Relaxed surfaces of LiNi8Si8Te8 (R-3m)

Miller indices refer to the conventional cell with roughly a = 7.6 Å, c = 26.9 Å. A slab's termination, or an adsorbate's site, needn't be the most stable one. Unless it was free, the lattice is the bulk crystal's, which may come from another functional.

A (0001) slab with H added as an adsorbate (1 H, 2 Li, 16 Ni, 16 Si and 16 Te atoms), relaxed in RPBE with the first 25 atoms held:
51
Lattice="7.7571 0 0 0 13.4357 0 0 0 23.7462" pbc="T T F"
Li 0 0.007 6.137
Te 0 2.298 7.59
Te 1.983 12.286 7.59
Te 5.774 12.286 7.59
Te 3.879 2.252 7.714
Te 1.932 5.6 7.665
Te 5.825 5.6 7.665
Te 0 8.944 7.703
Te 3.879 8.963 7.665
Ni 0 -0.001 8.954
Ni 3.879 0.007 9.027
Ni 1.935 3.367 9.042
Ni 5.822 3.367 9.042
Ni 0 6.71 9.048
Ni 3.879 6.718 9.003
Ni 1.934 10.067 9.032
Ni 5.823 10.067 9.032
Si 1.921 1.119 9.879
Si 5.836 1.119 9.879
Si 3.879 4.495 9.893
Si 1.943 7.824 9.89
Si 5.814 7.824 9.89
Si 0 11.204 9.874
Si 3.879 11.184 9.927
Si 0 4.487 9.956
Si 1.885 3.341 11.348
Si 3.935 6.695 11.341
Si 0.007 13.427 11.29
Si 5.829 3.397 11.384
Si 0.018 6.713 11.373
Si 1.957 10.095 11.358
Si 5.823 10.084 11.366
Si 3.894 13.426 11.353
Ni 3.822 4.429 12.132
Ni 1.954 1.116 12.206
Ni 5.845 1.117 12.202
Ni 1.977 7.863 12.205
Ni 0.014 11.215 12.191
Ni 3.893 11.209 12.243
Ni 0.013 4.517 12.341
Ni 5.862 7.838 12.253
Te 3.91 2.256 13.524
Te 0.05 9.007 13.535
Te 0.033 2.212 13.637
Te 2.101 5.637 13.611
Te 3.908 8.963 13.567
Te 1.946 12.324 13.579
Te 5.84 12.329 13.587
Te 5.892 5.696 13.937
Li 0.229 4.462 15.175
H 7.102 6.242 15.156

A (0001) slab with H added as an adsorbate (1 H, 2 Li, 16 Ni, 16 Si and 16 Te atoms), relaxed in RPBE with the first 25 atoms held:
51
Lattice="7.7571 0 0 0 13.4357 0 0 0 23.7462" pbc="T T F"
Li 0 0.007 6.137
Te 0 2.298 7.59
Te 1.983 12.286 7.59
Te 5.774 12.286 7.59
Te 3.879 2.252 7.714
Te 1.932 5.6 7.665
Te 5.825 5.6 7.665
Te 0 8.944 7.703
Te 3.879 8.963 7.665
Ni 0 -0.001 8.954
Ni 3.879 0.007 9.027
Ni 1.935 3.367 9.042
Ni 5.822 3.367 9.042
Ni 0 6.71 9.048
Ni 3.879 6.718 9.003
Ni 1.934 10.067 9.032
Ni 5.823 10.067 9.032
Si 1.921 1.119 9.879
Si 5.836 1.119 9.879
Si 3.879 4.495 9.893
Si 1.943 7.824 9.89
Si 5.814 7.824 9.89
Si 0 11.204 9.874
Si 3.879 11.184 9.927
Si 0 4.487 9.956
Si 7.745 0.038 11.312
Si 3.865 6.73 11.32
Si 3.899 13.4 11.331
Si 1.866 3.322 11.387
Si 5.82 3.356 11.357
Si 7.737 6.695 11.388
Si 1.933 10.086 11.355
Si 5.81 10.086 11.351
Ni 1.975 1.057 12.164
Ni 5.785 1.134 12.235
Ni 3.851 4.489 12.214
Ni 1.911 7.847 12.213
Ni 5.804 7.862 12.202
Ni 3.872 11.183 12.243
Ni 7.745 11.206 12.189
Ni 7.698 4.459 12.346
H 1.054 1.601 13.505
Te 3.803 2.25 13.529
Te 1.943 5.623 13.63
Te 5.723 5.68 13.648
Te 3.859 8.945 13.583
Te 7.736 8.976 13.551
Te 1.924 12.313 13.564
Te 5.815 12.323 13.556
Te 7.269 2.387 14.132
Li 7.724 4.772 15.249

A (0001) slab (2 Li, 16 Ni, 16 Si and 16 Te atoms), relaxed in RPBE with the first 25 atoms held:
50
Lattice="7.7571 0 0 0 13.4357 0 0 0 23.7462" pbc="T T F"
Li 0 0.007 6.137
Te 0 2.298 7.59
Te 1.983 12.286 7.59
Te 5.774 12.286 7.59
Te 3.879 2.252 7.714
Te 1.932 5.6 7.665
Te 5.825 5.6 7.665
Te 0 8.944 7.703
Te 3.879 8.963 7.665
Ni 0 -0.001 8.954
Ni 3.879 0.007 9.027
Ni 1.935 3.367 9.042
Ni 5.822 3.367 9.042
Ni 0 6.71 9.048
Ni 3.879 6.718 9.003
Ni 1.934 10.067 9.032
Ni 5.823 10.067 9.032
Si 1.921 1.119 9.879
Si 5.836 1.119 9.879
Si 3.879 4.495 9.893
Si 1.943 7.824 9.89
Si 5.814 7.824 9.89
Si 0 11.204 9.874
Si 3.879 11.184 9.927
Si 0 4.487 9.956
Si 3.879 6.724 11.325
Si 0 13.424 11.293
Si 1.921 3.352 11.37
Si 5.836 3.352 11.37
Si 0 6.704 11.376
Si 1.943 10.085 11.36
Si 5.814 10.085 11.36
Si 3.879 13.414 11.356
Ni 1.936 1.11 12.209
Ni 5.821 1.11 12.209
Ni 3.879 4.467 12.223
Ni 1.932 7.845 12.217
Ni 5.825 7.845 12.217
Ni 0 11.202 12.201
Ni 3.879 11.194 12.245
Ni 0 4.475 12.294
Te 3.879 2.224 13.539
Te 3.879 8.95 13.579
Te 0 8.968 13.55
Te 1.933 12.314 13.583
Te 5.824 12.314 13.583
Te 0 2.184 13.664
Te 1.981 5.625 13.658
Te 5.776 5.625 13.658
Li 0 4.468 15.124
